Relaxed structures: R-3c AlF3(01-12) on R-3 BaSnF6(01-12)

3 cells of AlF3(01-12) on 2 of BaSnF6(01-12), with [2-1-10] along [01-1-1]; the film is strained by +1.8% and −2.3% in the plane and +0.4% along its normal. The learned potential PET-MAD placed the film on the substrate, for up to three pairs of terminations. DFT then relaxed up to 6 Å on each side of the interface, with the rest of the substrate held and the rest of the film rigid, and the same atoms of each slab alone.

The interface (36 Al, 12 Ba, 180 F and 12 Sn atoms), relaxed in r2SCAN+rVV10:
240
Lattice="4.8797 0 0 0 14.64 0 0 0 53.76" pbc="T T F"
F 3.314 6.936 6.679
F 3.314 14.256 6.679
F 0.232 1.645 7.672
F 0.232 8.965 7.672
F 0.679 5.899 7.943
F 0.679 13.218 7.943
Sn 4.227 7.311 8.324
Sn 4.227 14.631 8.324
Ba 1.837 3.636 8.623
Ba 1.837 10.956 8.623
F 2.714 1.14 8.992
F 2.714 8.46 8.992
F 3.203 5.864 9.307
F 3.203 13.184 9.307
F 4.195 3.308 9.878
F 4.195 10.628 9.878
F 0.084 0.346 10.151
F 0.084 7.666 10.151
F 0.944 5.145 10.845
F 0.944 12.465 10.845
F 1.539 2.564 11.176
F 1.539 9.884 11.176
Ba 2.449 7.314 11.595
Ba 2.449 14.633 11.595
Sn 4.864 3.664 11.715
Sn 4.864 10.984 11.715
F 3.284 4.735 12.197
F 3.284 12.055 12.197
F 3.926 2.158 12.566
F 3.926 9.478 12.566
F 4.809 6.905 13.049
F 4.809 14.225 13.049
F 0.676 4.075 13.507
F 0.676 11.395 13.507
F 1.56 1.502 13.99
F 1.56 8.822 13.99
F 2.182 6.233 14.35
F 2.182 13.553 14.35
Sn 0.608 0 14.863
Ba 3.048 3.66 14.863
Sn 0.608 7.32 14.863
Ba 3.048 10.98 14.863
F 3.914 1.087 15.376
F 3.914 8.407 15.376
F 4.536 5.818 15.735
F 4.536 13.138 15.735
F 0.54 3.245 16.218
F 0.54 10.565 16.218
F 1.287 0.415 16.676
F 1.287 7.735 16.676
F 2.17 5.162 17.159
F 2.17 12.482 17.159
F 2.793 2.573 17.519
F 2.793 9.893 17.519
Ba 3.659 0 18.032
Sn 1.219 3.66 18.032
Ba 3.659 7.32 18.032
Sn 1.219 10.98 18.032
F 4.524 4.747 18.545
F 4.524 12.067 18.545
F 0.267 2.158 18.904
F 0.267 9.478 18.904
F 1.15 6.905 19.387
F 1.15 14.225 19.387
F 1.898 4.075 19.846
F 1.898 11.395 19.846
F 2.792 8.845 20.329
F 2.741 1.462 20.389
F 3.422 6.258 20.69
F 3.402 13.54 20.692
Ba 4.234 3.599 21.224
Sn 1.854 7.335 21.167
Ba 4.259 11.015 21.216
Sn 1.803 14.583 21.237
F 0.311 8.459 21.688
F 0.23 0.989 21.777
F 0.864 5.851 21.989
F 0.96 12.978 21.996
F 1.713 3.277 22.488
F 1.877 10.348 22.945
F 2.563 7.731 22.981
F 2.479 0.274 23.056
F 3.568 12.366 23.522
F 3.18 5.237 23.625
F 3.881 2.67 23.757
Ba 0.066 7.215 24.181
F 4.172 9.816 24.288
Sn 2.274 3.641 24.367
F 0.67 4.747 24.589
Sn 2.651 11.013 24.62
Ba 4.65 0.083 24.65
F 1.41 2.046 25
F 1.117 12.103 24.966
F 2.106 9.563 25.984
F 3.754 2.014 26.231
F 2.527 4.407 26.234
F 3.613 6.931 26.223
F 3.664 11.857 26.152
F 2.283 14.27 26.169
F 0.315 8.49 27.44
F 0.353 3.625 27.52
F 0.816 6.037 27.472
F 0.76 10.96 27.535
F 0.281 13.396 27.482
F 0.827 1.181 27.562
Al 4.22 2.167 27.889
Al 1.81 4.574 27.908
Al 4.188 7.013 27.867
Al 1.737 9.501 27.863
Al 4.191 11.952 27.902
Al 1.828 14.382 27.857
F 2.733 8.074 28.192
F 3.226 10.454 28.166
F 3.288 0.675 28.322
F 2.752 3.119 28.348
F 3.246 5.576 28.334
F 2.706 12.866 28.266
F 4.727 2.287 29.625
F 1.278 4.738 29.621
F 4.684 7.189 29.587
F 1.289 9.607 29.595
F 4.683 12.026 29.611
F 1.308 14.441 29.605
F 2.736 1.418 30.997
F 3.244 3.847 31.005
F 2.733 6.294 30.999
F 3.249 8.741 30.99
F 2.744 11.161 30.99
F 3.26 13.608 30.999
Al 4.22 2.38 31.34
Al 1.771 4.815 31.347
Al 4.207 7.262 31.336
Al 1.77 9.7 31.343
Al 1.778 14.583 31.333
Al 4.216 12.143 31.351
F 0.302 0.906 31.689
F 0.819 3.344 31.705
F 0.299 5.803 31.68
F 0.803 8.234 31.676
F 0.287 10.66 31.68
F 0.816 13.104 31.685
F 2.241 0.039 33.08
F 3.745 2.48 33.076
F 2.241 4.919 33.08
F 3.745 7.36 33.076
F 2.241 9.799 33.08
F 3.745 12.24 33.076
F 0.816 1.623 34.477
F 0.291 4.063 34.48
F 0.816 6.503 34.477
F 0.291 8.943 34.48
F 0.816 11.383 34.477
F 0.291 13.823 34.48
Al 1.772 0.145 34.813
Al 4.21 2.584 34.815
Al 1.772 5.025 34.813
Al 4.21 7.464 34.815
Al 1.772 9.905 34.813
Al 4.21 12.344 34.815
F 3.256 1.102 35.161
F 2.726 3.549 35.16
F 3.256 5.982 35.161
F 2.726 8.429 35.16
F 3.256 10.862 35.161
F 2.726 13.309 35.16
F 1.305 0.233 36.547
F 1.305 5.113 36.547
F 1.305 9.993 36.547
F 4.681 2.672 36.551
F 4.681 7.552 36.551
F 4.681 12.432 36.551
F 3.256 4.256 37.948
F 3.256 9.136 37.948
F 3.256 14.016 37.948
F 2.731 1.816 37.951
F 2.731 6.696 37.951
F 2.731 11.576 37.951
Al 1.77 0.337 38.286
Al 4.212 2.778 38.284
Al 1.77 5.217 38.286
Al 4.212 7.658 38.284
Al 1.77 10.097 38.286
Al 4.212 12.538 38.284
F 0.286 1.302 38.631
F 0.816 3.735 38.632
F 0.286 6.182 38.631
F 0.816 8.615 38.632
F 0.286 11.062 38.631
F 0.816 13.495 38.632
F 2.241 0.425 40.022
F 3.745 2.867 40.018
F 2.241 5.305 40.022
F 3.745 7.747 40.018
F 2.241 10.185 40.022
F 3.745 12.626 40.018
F 0.816 2.01 41.419
F 0.291 4.449 41.422
F 0.816 6.889 41.419
F 0.291 9.329 41.422
F 0.816 11.769 41.419
F 0.291 14.21 41.422
Al 4.208 2.97 41.717
Al 4.208 7.85 41.717
Al 4.208 12.73 41.717
Al 1.764 0.535 41.803
Al 1.764 5.415 41.803
Al 1.764 10.295 41.803
F 3.252 1.501 42.104
F 2.737 3.938 42.104
F 3.252 6.381 42.104
F 2.737 8.818 42.104
F 3.252 11.261 42.104
F 2.737 13.698 42.104
F 4.721 3.078 43.426
F 4.721 7.958 43.426
F 4.721 12.838 43.426
F 1.331 0.625 43.569
F 1.331 5.505 43.569
F 1.331 10.385 43.569
F 2.73 2.208 44.936
F 2.73 7.088 44.936
F 2.73 11.968 44.936
F 3.191 4.567 45.001
F 3.191 9.447 45.001
F 3.191 14.327 45.001
Al 4.214 3.151 45.078
Al 4.214 8.03 45.078
Al 4.214 12.91 45.078
Al 1.736 0.733 45.438
Al 1.736 5.613 45.438
Al 1.736 10.493 45.438
F 0.212 1.741 45.614
F 0.212 6.621 45.614
F 0.212 11.502 45.614
F 0.666 4.144 45.657
F 0.666 9.024 45.657
F 0.666 13.904 45.657
F 2.216 0.862 47.032
F 2.216 5.742 47.032
F 2.216 10.622 47.032

The strained slab of R-3c AlF3(01-12) alone (36 Al and 108 F atoms), relaxed in r2SCAN+rVV10:
144
Lattice="4.8797 0 0 0 14.64 0 0 0 34.56" pbc="T T F"
F 3.776 2.055 6.827
F 3.775 6.931 6.823
F 3.772 11.832 6.819
F 0.893 1.16 8.233
F 0.443 3.637 8.19
F 0.887 6.035 8.229
F 0.441 8.515 8.188
F 0.885 10.917 8.227
F 0.444 13.394 8.192
Al 4.25 2.171 8.416
Al 4.246 7.05 8.413
Al 4.245 11.931 8.411
Al 1.775 4.631 8.758
Al 1.771 9.51 8.755
Al 1.774 14.389 8.758
F 3.251 0.697 8.902
F 2.795 3.215 8.853
F 3.256 5.574 8.91
F 2.794 8.095 8.86
F 3.249 10.456 8.897
F 2.791 12.972 8.861
F 4.665 2.272 10.271
F 4.647 7.155 10.268
F 4.651 12.021 10.267
F 1.261 4.7 10.408
F 1.262 9.586 10.406
F 1.259 14.466 10.408
F 2.735 1.393 11.729
F 3.249 3.843 11.724
F 2.739 6.273 11.726
F 3.246 8.718 11.723
F 2.733 11.156 11.726
F 3.246 13.598 11.722
Al 4.219 2.367 12.028
Al 4.222 7.247 12.029
Al 4.219 12.125 12.027
Al 1.779 4.809 12.115
Al 1.779 9.689 12.114
Al 1.777 14.567 12.115
F 0.297 0.901 12.416
F 0.81 3.334 12.413
F 0.295 5.778 12.419
F 0.814 8.211 12.418
F 0.299 10.662 12.418
F 0.812 13.088 12.414
F 2.264 0.029 13.812
F 3.767 2.471 13.808
F 2.264 4.909 13.812
F 3.767 7.351 13.808
F 2.264 9.789 13.812
F 3.767 12.231 13.808
F 0.839 1.614 15.209
F 0.314 4.054 15.213
F 0.839 6.494 15.209
F 0.314 8.934 15.213
F 0.839 11.374 15.209
F 0.314 13.814 15.213
Al 1.794 0.136 15.546
Al 4.233 2.575 15.547
Al 1.794 5.016 15.546
Al 4.233 7.455 15.547
Al 1.794 9.896 15.546
Al 4.233 12.335 15.547
F 3.279 1.093 15.893
F 2.749 3.54 15.892
F 3.279 5.973 15.893
F 2.749 8.42 15.892
F 3.279 10.853 15.893
F 2.749 13.3 15.892
F 1.327 0.224 17.279
F 4.704 2.663 17.283
F 1.327 5.104 17.279
F 4.704 7.542 17.283
F 1.327 9.984 17.279
F 4.704 12.422 17.283
F 2.753 1.807 18.684
F 3.279 4.247 18.68
F 2.753 6.687 18.684
F 3.279 9.127 18.68
F 2.753 11.567 18.684
F 3.279 14.007 18.68
Al 1.793 0.328 19.018
Al 4.234 2.769 19.017
Al 1.793 5.208 19.018
Al 4.234 7.649 19.017
Al 1.793 10.088 19.018
Al 4.234 12.529 19.017
F 0.309 1.293 19.363
F 0.839 3.726 19.364
F 0.309 6.173 19.363
F 0.839 8.606 19.364
F 0.309 11.053 19.363
F 0.839 13.486 19.364
F 2.264 0.416 20.754
F 3.767 2.857 20.75
F 2.264 5.296 20.754
F 3.767 7.737 20.75
F 2.264 10.176 20.754
F 3.767 12.617 20.75
F 0.839 2 22.151
F 0.314 4.44 22.155
F 0.839 6.88 22.151
F 0.314 9.32 22.155
F 0.839 11.76 22.151
F 0.314 14.2 22.155
Al 4.231 2.961 22.449
Al 4.231 7.841 22.449
Al 4.231 12.721 22.449
Al 1.787 0.525 22.535
Al 1.787 5.405 22.535
Al 1.787 10.285 22.535
F 3.275 1.492 22.836
F 2.76 3.928 22.837
F 3.275 6.372 22.836
F 2.76 8.808 22.837
F 3.275 11.252 22.836
F 2.76 13.688 22.837
F 4.744 3.069 24.159
F 4.744 7.949 24.159
F 4.744 12.829 24.159
F 1.354 0.616 24.301
F 1.354 5.496 24.301
F 1.354 10.376 24.301
F 2.753 2.199 25.668
F 3.214 4.558 25.733
F 2.753 7.079 25.668
F 3.214 9.438 25.733
F 2.753 11.959 25.668
F 3.214 14.318 25.733
Al 4.237 3.141 25.81
Al 4.237 8.021 25.81
Al 4.237 12.901 25.81
Al 1.759 0.724 26.17
Al 1.759 5.604 26.17
Al 1.759 10.484 26.17
F 0.235 1.732 26.346
F 0.235 6.612 26.346
F 0.235 11.492 26.346
F 0.689 4.135 26.389
F 0.689 9.015 26.389
F 0.689 13.895 26.389
F 2.239 0.853 27.765
F 2.239 5.733 27.765
F 2.239 10.613 27.765
